Relaxed surfaces of NbAsO5 (P4/n)

Miller indices refer to the conventional cell with roughly a = 6.5 Å, c = 4.1 Å. A slab's termination, or an adsorbate's site, needn't be the most stable one. Unless it was free, the lattice is the bulk crystal's, which may come from another functional.

A (001) slab (6 As, 6 Nb and 30 O atoms), relaxed in r2SCAN+rVV10:
42
Lattice="6.5375 0 0 0 6.5375 0 0 0 28.8272" pbc="T T F"
O 4.903 4.903 7.256
Nb 4.903 4.903 8.937
O 4.518 0.328 9.25
O 5.288 2.941 9.25
O 2.941 4.518 9.25
O 0.328 5.288 9.25
As 4.903 1.634 10.202
As 1.634 4.903 10.202
O 6.268 1.285 11.149
O 3.539 1.984 11.149
O 1.285 3.539 11.149
O 1.984 6.268 11.149
O 4.903 4.903 11.421
Nb 1.634 1.634 11.583
Nb 4.903 4.903 13.159
O 1.634 1.634 13.323
O 4.542 0.315 13.442
O 5.264 2.954 13.442
O 2.954 4.542 13.442
O 0.315 5.264 13.442
As 4.903 1.634 14.414
As 1.634 4.903 14.414
O 6.223 1.273 15.385
O 3.584 1.996 15.385
O 1.273 3.584 15.385
O 1.996 6.223 15.385
O 4.903 4.903 15.505
Nb 1.634 1.634 15.668
Nb 4.903 4.903 17.244
O 1.634 1.634 17.406
O 4.553 0.27 17.678
O 5.253 2.999 17.678
O 2.999 4.553 17.678
O 0.27 5.253 17.678
As 4.903 1.634 18.625
As 1.634 4.903 18.625
O 6.21 1.25 19.577
O 3.596 2.019 19.577
O 1.25 3.596 19.577
O 2.019 6.21 19.577
Nb 1.634 1.634 19.89
O 1.634 1.634 21.571

A (001) slab (10 As, 10 Nb and 50 O atoms), relaxed in r2SCAN+rVV10 with the first 26 atoms held:
70
Lattice="6.5375 0 0 0 6.5375 0 0 0 36.9461" pbc="T T F"
O 6.232 1.262 15.364
O 3.574 2.007 15.364
O 1.262 3.574 15.364
O 2.007 6.232 15.364
O 4.903 4.903 15.509
Nb 1.634 1.634 15.611
Nb 4.903 4.903 17.276
O 1.634 1.634 17.378
O 4.531 0.305 17.523
O 5.275 2.963 17.523
O 2.963 4.531 17.523
O 0.305 5.275 17.523
As 4.903 1.634 18.473
As 1.634 4.903 18.473
O 6.232 1.262 19.423
O 3.574 2.007 19.423
O 1.262 3.574 19.423
O 2.007 6.232 19.423
O 4.903 4.903 19.568
Nb 1.634 1.634 19.67
Nb 4.903 4.903 21.335
O 1.634 1.634 21.437
O 4.531 0.305 21.582
O 5.275 2.963 21.582
O 2.963 4.531 21.582
O 0.305 5.275 21.582
O 4.903 4.903 7.273
Nb 4.903 4.903 8.955
O 4.517 0.328 9.259
O 5.29 2.94 9.259
O 2.94 4.517 9.259
O 0.328 5.29 9.259
As 4.903 1.634 10.21
As 1.634 4.903 10.21
O 6.27 1.284 11.154
O 3.536 1.985 11.154
O 1.284 3.536 11.154
O 1.985 6.27 11.154
O 4.903 4.903 11.443
Nb 1.634 1.634 11.585
Nb 4.903 4.903 13.188
O 1.634 1.634 13.328
O 4.532 0.319 13.436
O 5.275 2.95 13.436
O 2.95 4.532 13.436
O 0.319 5.275 13.436
As 4.903 1.634 14.406
As 1.634 4.903 14.406
As 4.903 1.634 22.54
As 1.634 4.903 22.54
O 6.218 1.263 23.51
O 3.588 2.006 23.51
O 1.263 3.588 23.51
O 2.006 6.218 23.51
O 4.903 4.903 23.618
Nb 1.634 1.634 23.759
Nb 4.903 4.903 25.362
O 1.634 1.634 25.503
O 4.553 0.268 25.792
O 5.253 3.001 25.792
O 3.001 4.553 25.792
O 0.268 5.253 25.792
As 4.903 1.634 26.736
As 1.634 4.903 26.736
O 6.209 1.248 27.687
O 3.597 2.021 27.687
O 1.248 3.597 27.687
O 2.021 6.209 27.687
Nb 1.634 1.634 27.991
O 1.634 1.634 29.673
